Relaxed structures from a DFT study of an O vacancy near the interface of amorphous HfO2 on amorphous InGaZn4O7

They can include metastable forms and reference structures, such as a clean host or a free molecule. Learned potentials proposed many of the starting structures, and made any amorphous part.

A reaction's end (Ga11HHf40In11O156Zn44, charge +1), relaxed in r2SCAN:
263
Lattice="11 0 0 0 11 0 0 0 26.5684" pbc="T T T"
O 4.359 8.566 0.071
O 2.911 6.415 0.64
O 10.896 7.087 0.553
In 1.45 2.508 0.852
O 6.708 8.932 0.935
O 9.671 9.461 0.896
Zn 7.291 7.08 1.138
O 1.866 9.975 1.131
Zn 0.064 10.795 1.077
O 6.132 5.52 1.298
Zn 2.843 8.347 1.425
Zn 5.838 1.762 1.481
O 1.215 4.459 1.471
O 5.137 10.943 1.492
In 7.933 10.466 1.618
O 10.814 1.555 2.015
Zn 4.385 5.96 1.983
Zn 3.278 0.026 2.096
Zn 10.119 7.886 2.21
O 7.751 1.425 2.25
O 2.582 1.81 2.461
O 5.315 3.242 2.553
O 8.846 4.107 2.635
Zn 5.481 9.11 2.558
Zn 6.869 4.329 2.695
Ga 9.242 2.344 2.76
O 8.366 7.234 2.783
O 4.158 7.77 2.833
Zn 1.414 5.152 3.229
O 3.4 5.376 3.584
O 0.058 6.5 3.636
O 6.989 9.938 3.591
Zn 0.925 1.806 3.723
In 3.684 3.173 3.764
O 10.215 9.157 3.905
O 3.92 10.533 3.953
In 8.994 5.676 4.108
Zn 5.709 0.193 4.418
O 1.656 3.489 4.416
O 9.89 1.856 4.494
O 2.133 8.35 4.52
Zn 8.159 8.677 4.476
O 7.047 4.845 4.602
Ga 3.53 6.996 4.609
Zn 10.087 10.925 4.712
Ga 0.358 7.937 4.774
O 4.989 2.017 5.034
O 1.215 0.276 5.096
Ga 2.688 10.01 5.163
Zn 6.344 3.32 5.481
O 8.235 7.174 5.665
O 5.001 7.358 5.671
O 10.01 4.926 5.844
Zn 0.996 4.64 5.896
Zn 9.513 3.03 6.102
O 2.331 6.07 6.141
Zn 6.479 6.111 6.063
O 8.846 10.363 6.099
O 5.932 10.785 6.406
O 0.078 7.939 6.596
Ga 1.15 1.311 6.663
O 7.726 2.374 6.733
Zn 4.654 1.305 6.803
Zn 5.26 8.914 6.803
Ga 7.62 0.46 6.925
O 0.403 2.952 6.938
O 5.342 4.457 6.869
O 3.196 9.451 6.893
Zn 3.676 5.265 7.328
In 9.446 6.53 7.297
O 2.828 1.095 7.407
Zn 10.137 9.563 7.355
Zn 1.961 7.67 7.513
O 0.114 0.25 7.781
O 7.626 5.501 7.947
In 6.602 3.61 8.418
O 6.165 8.326 8.485
Ga 2.627 10.46 8.501
O 5.206 1.995 8.562
O 3.462 6.834 8.633
O 7.645 0.23 8.745
Zn 0.634 3.869 8.702
O 10.679 5.556 8.728
O 2.593 4.104 8.842
O 9.355 8.382 8.757
O 1.519 9.032 8.984
Zn 3.313 2.339 9.224
Ga 0.225 0.98 9.493
In 6.709 6.463 9.545
Zn 4.415 8.305 9.526
Zn 5.759 0.473 9.615
O 4.166 10.245 9.658
In 7.698 9.341 9.812
O 2.03 0.809 9.858
O 10.675 2.659 9.923
O 5.396 4.873 10.07
In 3.363 5.507 10.276
In 10.868 8.947 10.271
Zn 8.307 1.309 10.436
Ga 10.226 5.889 10.438
O 10.035 10.96 10.416
O 7.389 3.044 10.47
O 8.404 6.021 10.888
O 6.462 7.972 11.044
O 4.031 2.119 11.138
O 0.504 7.086 11.097
O 6.954 10.972 11.149
Zn 5.586 3.316 11.386
O 3.774 7.389 11.394
O 9.052 8.86 11.544
In 3.329 0.057 11.567
Zn 8.373 4.204 11.693
Zn 10.681 2.679 11.879
O 10.454 4.67 11.894
Zn 2.113 8.171 11.976
O 1.536 9.981 12.038
O 2.583 4.757 12.104
Zn 8.033 7.434 12.346
Zn 9.418 10.626 12.286
Zn 2.687 2.755 12.386
Ga 5.193 8.012 12.441
O 9.122 1.561 12.541
Zn 0.974 5.688 12.616
O 4.721 9.774 12.646
O 1.015 1.922 13.03
Zn 6.41 10.762 12.985
H 9.77 5.907 13.119
O 5.179 3.97 13.237
O 6.388 7.036 13.517
O 3.609 0.894 13.644
O 1.539 7.277 13.625
O 8.172 4.042 13.656
O 6.444 1.604 13.751
Zn 3.595 5.038 13.814
O 9.437 6.564 13.776
Zn 1.063 10.93 13.755
Ga 8.166 2.203 14.005
Zn 6.497 5.081 13.991
O 10.158 9.879 13.954
Zn 10.783 8.029 14.194
O 2.955 3.245 14.399
O 7.069 9.625 14.475
Zn 4.032 10.214 14.618
Hf 4.774 2.236 14.695
O 10.755 4.115 14.838
O 4.418 8.259 14.878
Hf 1.133 2.746 15.023
O 2.055 9.808 15.078
Hf 8.808 10.116 15.413
O 8.672 1.201 15.534
Hf 9.205 5.168 15.477
O 3.059 5.797 15.503
Hf 2.484 7.749 15.464
Hf 6.433 7.802 15.597
O 0.732 0.959 15.68
O 7.197 5.827 15.675
O 0.494 7.556 16.011
O 4.925 0.696 16.076
O 5.051 3.755 16.112
O 8.467 8.166 16.098
O 8.183 3.671 16.341
O 10.294 9.791 16.67
O 1.84 3.359 16.853
Hf 1.262 10.407 16.992
O 5.298 6.527 17.074
O 5.848 9.066 17.106
Hf 3.38 4.672 17.182
O 9.71 5.88 17.265
O 2.729 8.747 17.286
Hf 8.781 2.056 17.484
Hf 6.557 4.691 17.45
Hf 10.2 7.863 17.53
Hf 5.723 0.014 17.736
O 7.741 0.22 18.024
O 2.135 0.775 18.097
O 10.405 0.877 18.184
Hf 4.367 7.894 18.236
O 10.181 3.409 18.264
O 2.949 6.238 18.412
Hf 0.954 2.304 18.533
O 7.252 2.893 18.483
O 4.862 4.255 18.572
O 0.345 9.338 18.724
O 7.583 5.835 18.827
O 8.745 8.598 18.852
O 4.591 9.9 18.994
O 5.185 1.469 19.283
O 2.286 3.823 19.263
Hf 9.489 5.129 19.292
O 0.21 6.765 19.262
Hf 9.444 10.487 19.466
O 5.549 7.457 19.851
Hf 4.112 3.264 20.156
Hf 1.766 5.662 20.156
Hf 7.614 7.673 20.256
O 8.915 1.215 20.403
O 0.636 1.982 20.514
Hf 7.106 2.127 20.465
Hf 1.091 8.819 20.493
O 8.557 3.758 20.552
Hf 4.341 10.976 20.627
O 2.699 7.556 20.705
O 2.371 10.356 20.653
O 10.916 4.639 20.762
O 8.962 6.439 20.965
O 10.807 10.366 21.04
O 8.305 9.547 21.149
O 3.354 1.673 21.248
O 5.804 3.502 21.182
O 6.24 0.446 21.337
O 3.497 4.953 21.259
Hf 10 2.733 21.53
Hf 4.674 7.377 21.724
Hf 1.556 0.765 21.928
O 4.7 9.453 21.929
O 10.933 7.944 22.048
O 6.713 7.972 22.14
O 1.349 5.873 22.349
Hf 10.14 5.879 22.542
O 7.752 2.472 22.598
O 5.736 5.89 22.648
Hf 6.637 9.998 22.691
O 10.742 1.142 22.904
O 1.646 3.096 22.888
Hf 9.942 9.828 22.9
Hf 6.506 4.085 23.045
O 1.464 9.691 23.028
O 10.235 3.898 23.186
Hf 2.833 4.551 23.185
O 3.549 7.311 23.397
O 8.239 5.46 23.487
Hf 1.514 7.658 23.483
O 8.304 10.878 23.496
O 4.571 3.475 23.65
O 8.833 8.25 23.755
O 2.288 0.911 23.863
Hf 7.084 7.081 24.12
O 5.717 0.589 24.171
Hf 0.462 2.403 24.518
O 10.896 6.704 24.471
O 6.093 8.889 24.481
Hf 7.701 1.435 24.661
O 2.379 5.65 24.827
O 10.711 9.707 24.82
Hf 4.041 1.845 24.863
Zn 9.105 4.091 24.933
O 7.16 3.517 24.978
O 9.494 2.054 25.101
O 5.578 6.055 25.231
Hf 1.812 10.374 25.171
O 2.067 8.334 25.305
O 2.366 2.917 25.541
Hf 3.872 7.076 25.482
O 10.949 4.079 25.712
Hf 9.807 8.097 25.687
O 3.678 0.001 25.757
O 8.136 7.022 25.918
O 0.763 0.903 26.07
Hf 5.549 10.129 26.074
O 7.301 0.282 26.27
Zn 5.884 4.347 26.3
O 5.1 2.542 26.37
Hf 1.043 5.624 26.419

A reaction's end (Ga11HHf40In11O156Zn44, charge +1), relaxed in r2SCAN:
263
Lattice="11 0 0 0 11 0 0 0 26.5684" pbc="T T T"
O 4.357 8.595 0.097
O 2.92 6.438 0.637
O 10.917 7.092 0.556
In 1.48 2.48 0.833
O 6.738 8.945 0.902
O 9.689 9.47 0.898
Zn 0.127 10.767 1.048
Zn 7.316 7.088 1.12
O 6.156 5.525 1.318
Zn 5.862 1.776 1.435
Zn 2.83 8.344 1.424
O 1.257 4.441 1.461
O 1.837 9.945 1.468
O 5.147 10.954 1.519
In 7.952 10.49 1.574
O 10.854 1.548 2.022
Zn 4.397 5.982 1.956
Zn 3.303 0.022 2.163
Zn 10.142 7.9 2.194
O 7.784 1.422 2.292
O 2.616 1.833 2.473
Zn 5.514 9.11 2.496
O 5.394 3.224 2.595
O 8.905 4.101 2.676
Zn 6.928 4.345 2.689
Ga 9.29 2.332 2.766
O 8.401 7.215 2.794
O 4.203 7.777 2.847
Zn 1.442 5.125 3.22
O 3.424 5.387 3.594
O 7.026 9.915 3.575
Zn 0.971 1.798 3.722
In 3.724 3.182 3.743
O 0.095 6.466 3.667
O 10.235 9.13 3.935
O 3.956 10.552 4.025
In 9.052 5.668 4.143
Zn 5.768 0.194 4.378
Zn 8.18 8.625 4.435
O 9.941 1.85 4.513
O 1.704 3.482 4.456
O 7.105 4.84 4.618
Ga 3.598 7.02 4.578
O 2.164 8.32 4.567
Zn 10.107 10.91 4.712
Ga 0.382 7.912 4.789
O 5.02 2.023 5.032
O 1.233 0.262 5.118
Ga 2.704 9.995 5.183
Zn 6.363 3.323 5.458
O 8.291 7.159 5.695
O 5.043 7.348 5.676
Zn 1.051 4.62 5.947
O 10.06 4.924 5.912
Zn 9.554 3.023 6.117
Zn 6.538 6.117 6.067
O 8.879 10.39 6.122
O 2.365 6.056 6.244
O 5.987 10.79 6.378
O 0.088 7.905 6.607
Ga 1.154 1.298 6.682
O 7.759 2.378 6.739
Zn 5.346 8.938 6.723
Zn 4.654 1.249 6.758
O 5.395 4.498 6.856
O 3.246 9.414 6.898
Ga 7.65 0.466 6.962
O 0.425 2.941 6.993
O 2.84 1.053 7.396
Zn 3.717 5.236 7.394
In 9.502 6.516 7.372
Zn 10.146 9.536 7.352
Zn 2.011 7.626 7.535
O 0.111 0.233 7.786
O 7.696 5.452 7.974
O 6.337 8.276 8.33
In 6.609 3.59 8.394
O 5.238 1.98 8.465
Ga 2.644 10.404 8.488
O 7.665 0.23 8.777
Zn 0.661 3.871 8.793
O 2.636 4.066 8.759
O 3.523 6.826 8.806
O 9.373 8.377 8.768
O 10.735 5.589 8.905
O 1.499 8.985 8.925
Zn 3.326 2.301 9.193
Zn 4.617 8.306 9.413
Ga 0.234 0.936 9.501
In 6.744 6.405 9.545
O 4.212 10.197 9.575
Zn 5.717 0.58 9.706
O 2.042 0.74 9.84
In 7.634 9.317 9.796
O 10.731 2.607 9.97
O 5.415 4.809 9.988
In 3.375 5.386 10.347
In 10.886 8.97 10.267
O 7.376 3.031 10.393
Zn 8.277 1.308 10.482
O 10.067 10.903 10.451
Ga 10.24 5.916 10.621
O 6.051 7.91 10.846
O 8.373 6.019 10.906
O 4.162 1.943 10.991
O 6.908 10.957 11.16
Zn 5.58 3.28 11.375
O 0.244 7.256 11.388
O 8.814 8.814 11.525
In 3.375 10.935 11.512
Zn 8.246 4.19 11.706
O 2.397 4.383 11.836
Zn 10.738 2.478 11.948
O 10.354 4.469 11.869
O 1.627 9.788 11.898
O 3.668 6.835 12.037
Zn 2.086 7.905 12.08
Zn 9.178 10.599 12.248
Zn 2.762 2.563 12.426
O 9.043 1.555 12.475
Zn 8.036 7.304 12.498
Ga 5.103 7.931 12.504
O 4.726 9.713 12.583
H 10.56 4.878 12.733
Zn 6.354 10.829 13.046
O 5.045 3.981 13.107
O 1.029 1.711 13.154
Zn 10.594 7.881 13.412
O 3.778 0.947 13.474
Zn 3.274 5.109 13.459
O 6.35 7.029 13.516
O 7.922 4.113 13.575
Zn 1.051 10.732 13.588
O 10.205 9.851 13.74
O 6.541 1.665 13.812
O 9.318 6.545 13.796
O 1.419 7.643 13.858
Ga 8.331 2.288 14.125
Zn 6.268 5.07 14.104
O 2.91 3.233 14.384
O 7.173 9.585 14.368
Hf 4.814 2.354 14.634
O 10.037 3.222 14.648
Zn 4.077 10.403 14.698
O 4.483 8.46 14.906
Hf 1.008 2.878 15.015
Zn 0.908 5.747 15.11
Hf 9.167 5.069 15.223
O 2.06 10.114 15.155
O 3.054 5.969 15.264
Hf 8.943 10.026 15.31
Hf 2.54 8.045 15.466
O 8.63 1.01 15.6
Hf 6.487 7.856 15.589
O 7.22 5.871 15.678
O 5.122 3.938 15.939
O 4.918 0.791 16.06
O 0.783 1.377 16.222
O 8.036 3.578 16.238
O 8.458 8.249 16.18
O 0.861 7.294 16.383
O 10.525 9.671 16.476
O 1.856 3.681 16.811
Hf 3.471 4.914 17
O 5.215 6.596 16.982
O 9.629 5.846 17.093
O 5.903 9.123 17.114
Hf 1.296 10.541 17.146
O 2.82 8.988 17.317
Hf 8.782 2.038 17.435
Hf 6.618 4.695 17.397
Hf 10.249 7.802 17.448
Hf 5.738 0.068 17.732
O 7.705 0.305 18.206
O 10.386 0.811 18.218
O 10.151 3.405 18.202
Hf 4.389 7.974 18.225
O 2.235 0.85 18.321
Hf 1.002 2.391 18.354
O 4.85 4.265 18.425
O 2.976 6.327 18.385
O 7.289 2.95 18.466
O 0.377 9.331 18.749
O 7.585 5.888 18.788
O 8.821 8.609 18.872
O 4.666 9.955 19.026
Hf 9.49 5.141 19.196
O 0.12 6.641 19.16
O 5.208 1.528 19.271
O 2.233 3.848 19.304
Hf 9.428 10.515 19.499
O 5.547 7.472 19.829
Hf 4.113 3.325 20.052
Hf 1.741 5.69 20.1
Hf 7.628 7.682 20.21
O 0.597 2.049 20.43
Hf 7.112 2.154 20.426
O 8.909 1.229 20.497
O 8.546 3.783 20.537
Hf 1.12 8.92 20.542
Hf 4.358 0.053 20.632
O 2.668 7.593 20.694
O 2.396 10.428 20.698
O 10.878 4.674 20.757
O 8.939 6.441 20.935
O 5.798 3.544 21.134
O 10.804 10.426 21.059
O 3.369 1.772 21.199
O 3.515 5.02 21.213
O 8.297 9.559 21.191
O 6.235 0.49 21.365
Hf 9.998 2.766 21.482
Hf 4.663 7.392 21.697
Hf 1.552 0.919 21.83
O 4.71 9.473 21.902
O 10.917 7.952 22.03
O 6.707 7.963 22.121
O 1.341 5.885 22.319
Hf 10.13 5.877 22.473
O 7.71 2.491 22.618
O 5.694 5.914 22.683
Hf 6.642 9.988 22.656
O 10.768 1.19 22.909
O 1.647 3.132 22.863
Hf 9.921 9.853 22.884
Hf 6.479 4.099 23.011
O 1.444 9.672 22.995
Hf 2.849 4.59 23.128
O 10.229 3.911 23.186
O 3.536 7.337 23.379
O 8.221 5.478 23.458
Hf 1.494 7.647 23.468
O 8.286 10.894 23.511
O 4.556 3.488 23.643
O 2.371 0.93 23.762
O 8.813 8.273 23.766
Hf 7.073 7.091 24.105
O 5.68 0.618 24.219
Hf 0.425 2.466 24.496
O 10.898 6.715 24.473
O 6.069 8.909 24.475
Hf 7.689 1.476 24.629
O 2.384 5.672 24.809
O 10.701 9.722 24.803
Hf 4.027 1.861 24.854
Zn 9.07 4.141 24.905
O 7.129 3.55 24.973
Hf 1.793 10.412 24.993
O 9.475 2.083 25.11
O 5.57 6.107 25.267
O 2.079 8.395 25.284
O 2.321 2.93 25.519
Hf 3.865 7.128 25.463
O 10.906 4.118 25.719
Hf 9.815 8.095 25.661
O 3.619 0.015 25.777
O 8.154 7.006 25.91
O 0.783 0.881 26.039
Hf 5.52 10.167 26.049
O 7.252 0.356 26.291
Zn 5.863 4.381 26.281
O 5.037 2.597 26.399
Hf 1.048 5.619 26.403

A reaction's end (Ga11HHf40In11O156Zn44, charge +1), relaxed in r2SCAN:
263
Lattice="11 0 0 0 11 0 0 0 26.5684" pbc="T T T"
O 4.395 8.559 0.042
O 2.968 6.385 0.593
O 10.94 7.066 0.557
In 1.439 2.507 0.851
O 6.729 8.931 0.929
O 9.689 9.441 0.913
Zn 7.307 7.077 1.14
O 1.889 9.975 1.103
Zn 0.077 10.788 1.055
O 6.145 5.519 1.29
Zn 2.868 8.341 1.376
Zn 5.843 1.762 1.48
O 1.243 4.466 1.46
O 5.144 10.939 1.484
In 7.952 10.457 1.631
O 10.806 1.547 2.009
Zn 4.392 5.947 1.981
Zn 3.285 0.028 2.094
Zn 10.135 7.861 2.219
O 7.744 1.414 2.275
O 2.572 1.806 2.466
O 5.293 3.257 2.524
Zn 5.488 9.102 2.546
O 8.838 4.098 2.656
Zn 6.86 4.327 2.703
Ga 9.239 2.336 2.771
O 8.375 7.225 2.787
O 4.155 7.77 2.811
Zn 1.403 5.149 3.227
O 3.392 5.388 3.593
O 0.054 6.493 3.643
O 6.99 9.925 3.589
Zn 0.923 1.811 3.726
In 3.675 3.181 3.758
O 10.216 9.148 3.916
O 3.925 10.531 3.949
In 8.982 5.674 4.128
Zn 5.72 0.203 4.395
O 1.65 3.502 4.424
O 9.901 1.851 4.499
O 2.13 8.338 4.525
Zn 8.164 8.679 4.498
O 7.027 4.851 4.609
Ga 3.537 7.006 4.604
Zn 10.094 10.917 4.72
Ga 0.354 7.926 4.788
O 4.988 2.029 5.014
O 1.217 0.272 5.093
Ga 2.689 10.004 5.154
Zn 6.327 3.335 5.499
O 8.223 7.164 5.677
O 5.007 7.377 5.651
Zn 1.006 4.654 5.925
O 10.009 4.931 5.861
Zn 9.517 3.035 6.103
Zn 6.465 6.121 6.086
O 8.831 10.354 6.088
O 2.344 6.082 6.222
O 5.948 10.808 6.387
O 0.056 7.916 6.601
Ga 1.133 1.308 6.66
O 7.728 2.386 6.729
Zn 5.306 8.941 6.746
Zn 4.641 1.294 6.771
Ga 7.633 0.472 6.933
O 0.403 2.955 6.94
O 5.321 4.491 6.883
O 3.217 9.447 6.877
In 9.417 6.526 7.329
Zn 10.122 9.543 7.347
O 2.816 1.096 7.398
Zn 3.666 5.279 7.445
Zn 1.956 7.656 7.549
O 0.064 0.251 7.747
O 7.6 5.502 7.996
In 6.59 3.624 8.416
O 6.287 8.305 8.365
O 5.207 2.008 8.508
Ga 2.63 10.431 8.47
Zn 0.573 3.839 8.728
O 7.673 0.247 8.757
O 10.631 5.533 8.761
O 3.448 6.875 8.82
O 9.33 8.378 8.754
O 2.541 4.12 8.873
O 1.465 9.044 8.932
Zn 3.289 2.343 9.157
Zn 4.578 8.336 9.442
Ga 0.207 0.896 9.481
Zn 5.77 0.525 9.6
In 6.665 6.439 9.615
O 4.193 10.247 9.588
O 2.016 0.771 9.834
In 7.642 9.32 9.815
O 10.658 2.567 9.915
O 5.289 4.878 10.08
In 10.824 8.886 10.256
Zn 8.306 1.355 10.442
In 3.224 5.473 10.402
O 7.354 3.09 10.475
Ga 10.207 5.863 10.486
O 10.076 10.867 10.465
O 8.356 6.09 10.924
O 6.009 8.032 10.903
O 4.028 2.094 11.024
O 0.461 7.082 11.112
O 6.941 10.994 11.138
Zn 5.542 3.334 11.348
In 3.349 0.036 11.471
O 8.88 8.839 11.556
Zn 8.348 4.251 11.722
O 10.352 4.553 11.809
Zn 10.76 2.642 11.869
Zn 2.017 8.007 12.031
O 1.637 9.893 12.014
O 3.682 6.946 12.086
O 2.233 4.577 12.224
Zn 9.311 10.592 12.296
O 9.122 1.596 12.43
Zn 2.742 2.702 12.375
Zn 8.209 7.323 12.541
Ga 5.13 8.035 12.587
O 4.696 9.873 12.67
Zn 6.447 10.773 12.979
Zn 0.506 5.585 13.063
O 0.996 1.902 13.226
O 4.997 3.974 13.184
Zn 3.575 5.393 13.417
O 3.602 1.206 13.524
O 6.441 7.037 13.514
Zn 0.973 10.859 13.599
O 8.111 4.103 13.697
O 1.347 7.333 13.718
O 6.518 1.6 13.778
Ga 8.228 2.253 13.921
O 9.511 6.69 13.884
O 10.118 10.053 14.001
Zn 6.367 5.021 14.166
Zn 10.656 8.181 14.338
O 7.128 9.678 14.502
Zn 4.009 10.38 14.566
Hf 4.846 2.315 14.68
O 10.932 4.349 14.675
O 4.461 8.377 14.769
Hf 1.185 2.852 15.067
O 2.053 10.063 15.077
O 3.16 5.958 15.229
O 3.1 3.224 15.341
O 8.919 1.385 15.412
Hf 9.246 5.298 15.35
Hf 2.51 7.879 15.351
Hf 6.502 7.879 15.557
Hf 8.75 10.292 15.605
O 7.292 5.963 15.732
O 5.459 3.947 15.86
O 4.861 0.671 15.987
O 0.623 7.746 16.127
O 8.489 8.303 16.214
O 0.779 1.436 16.299
O 8.296 3.782 16.373
O 10.396 9.912 16.636
Hf 3.6 4.808 16.82
O 1.469 4.045 16.941
O 5.201 6.444 17.02
H 0.788 4.72 17.09
O 5.804 8.998 17.092
Hf 1.352 10.437 17.063
O 9.871 5.93 17.185
O 2.823 8.812 17.221
Hf 8.828 2.104 17.406
Hf 6.677 4.703 17.439
O 7.709 0.196 17.459
Hf 10.215 7.941 17.519
Hf 5.69 10.97 17.632
O 2.229 0.746 18.267
O 10.308 0.886 18.307
O 10.201 3.433 18.277
O 4.861 4.115 18.348
O 2.935 6.142 18.275
Hf 4.326 7.829 18.261
Hf 0.947 2.27 18.476
O 7.303 2.853 18.455
O 0.424 9.365 18.738
O 7.681 5.897 18.783
O 8.805 8.701 18.898
O 4.632 9.852 18.985
O 5.258 1.412 19.216
O 2.251 3.684 19.325
Hf 9.554 5.153 19.263
O 0.262 6.795 19.281
Hf 9.574 10.495 19.617
O 5.635 7.434 19.814
Hf 4.128 3.216 20.018
Hf 1.84 5.598 20.054
Hf 7.675 7.705 20.265
O 8.88 1.171 20.471
O 0.605 1.923 20.483
Hf 7.117 2.146 20.465
O 8.587 3.767 20.521
O 2.849 7.547 20.481
Hf 1.165 8.735 20.479
Hf 4.381 10.951 20.591
O 10.952 4.637 20.741
O 2.426 10.284 20.707
O 9.012 6.451 20.946
O 5.791 3.506 21.13
O 3.55 4.941 21.148
O 10.912 10.33 21.093
O 3.385 1.655 21.178
O 8.384 9.551 21.229
O 6.266 0.448 21.328
Hf 10.017 2.727 21.508
Hf 4.733 7.394 21.683
Hf 1.598 0.756 21.897
O 4.758 9.45 21.914
O 10.984 7.942 22.058
O 6.762 7.977 22.131
O 1.427 5.917 22.264
Hf 10.2 5.868 22.498
O 7.762 2.491 22.577
O 5.755 5.893 22.615
Hf 6.676 10.02 22.706
O 10.786 1.143 22.894
O 1.713 3.124 22.873
Hf 9.985 9.828 22.95
Hf 6.522 4.09 23.014
Hf 2.904 4.583 23.094
O 1.503 9.675 23.096
O 10.289 3.895 23.158
O 3.575 7.326 23.344
O 8.283 5.469 23.445
Hf 1.537 7.64 23.515
O 8.346 10.895 23.523
O 4.605 3.476 23.63
O 2.306 0.926 23.85
O 8.874 8.257 23.783
Hf 7.134 7.077 24.11
O 5.762 0.574 24.16
Hf 0.515 2.404 24.493
O 10.926 6.676 24.469
O 6.128 8.881 24.474
Hf 7.723 1.451 24.677
O 2.417 5.651 24.764
Hf 4.057 1.86 24.855
Zn 9.15 4.099 24.896
O 10.738 9.696 24.867
O 7.199 3.542 24.951
O 9.528 2.067 25.07
O 5.621 6.046 25.199
Hf 1.846 10.368 25.172
O 2.101 8.314 25.33
Hf 3.922 7.071 25.445
O 2.406 2.904 25.567
O 3.714 0.002 25.731
O 10.995 4.07 25.696
Hf 9.837 8.076 25.71
O 8.164 7.001 25.921
O 0.783 0.902 26.057
Hf 5.582 10.132 26.063
O 7.333 0.291 26.281
O 5.165 2.53 26.34
Zn 5.927 4.349 26.289
Hf 1.094 5.615 26.39
